Relaxed crystal structures

Zr3Au (Pm-3n), relaxed in PBEsol:
{"group": "Pm-3n", "cell": {"a": 5.448}, "sites": [["Zr", "6c", 0.25, 0, 0.5], ["Au", "2a", 0, 0, 0]]}

Pa3Au (Cccm), relaxed in r2SCAN:
{"group": "Cccm", "cell": {"a": 7.334, "b": 8.767, "c": 5.901}, "sites": [["Pa", "4a", 0, 0, 0.25], ["Pa", "8l", 0.154, 0.6031, 0], ["Au", "4e", 0.25, 0.25, 0]]}

Pa3Au (Cccm), no spin, relaxed in r2SCAN:
{"group": "Cccm", "cell": {"a": 7.313, "b": 8.761, "c": 5.9}, "sites": [["Pa", "4a", 0, 0, 0.25], ["Pa", "8l", 0.1575, 0.6056, 0], ["Au", "4e", 0.25, 0.25, 0]]}

Ba3Au (P6322), relaxed in r2SCAN:
{"group": "P6_322", "cell": {"a": 8.041, "c": 7.646}, "sites": [["Ba", "6g", 0.3353, 0, 0], ["Au", "2c", "1/3", "2/3", 0.25]]}

Ba3Au (R-3c), relaxed in r2SCAN:
{"group": "R-3c", "cell": {"a": 8.032, "c": 23.135}, "sites": [["Ba", "18e", 0.3401, 0, 0.25], ["Au", "6b", 0, 0, 0]]}

Ba3Au (R-3), relaxed in r2SCAN:
{"group": "R-3", "cell": {"a": 8.151, "c": 23.125}, "sites": [["Ba", "18f", 0.3334, 0.325, 0.0869], ["Au", "6c", 0, 0, 0.1667]]}

Ba3Au (P3112), relaxed in r2SCAN:
{"group": "P3_112", "cell": {"a": 8.092, "c": 11.518}, "sites": [["Ba", "3b", 0.1026, 0.8974, "5/6"], ["Ba", "3b", 0.4437, 0.5563, "5/6"], ["Ba", "3b", 0.7834, 0.2166, "5/6"], ["Au", "3a", 0.115, 0.885, "1/3"]]}

Sr3Au (R-3), relaxed in r2SCAN:
{"group": "R-3", "cell": {"a": 7.711, "c": 21.628}, "sites": [["Sr", "18f", 0.334, 0.3287, 0.0852], ["Au", "6c", 0, 0, 0.1666]]}

Ba3Au (P63/mcm), relaxed in r2SCAN:
{"group": "P6_3/mcm", "cell": {"a": 8.074, "c": 7.733}, "sites": [["Ba", "6g", 0.3241, 0, 0.25], ["Au", "2b", 0, 0, 0]]}

Ba3Au (P63/mcm), relaxed in PBEsol:
{"group": "P6_3/mcm", "cell": {"a": 7.773, "c": 7.453}, "sites": [["Ba", "6g", 0.3334, 0, 0.25], ["Au", "2b", 0, 0, 0]]}
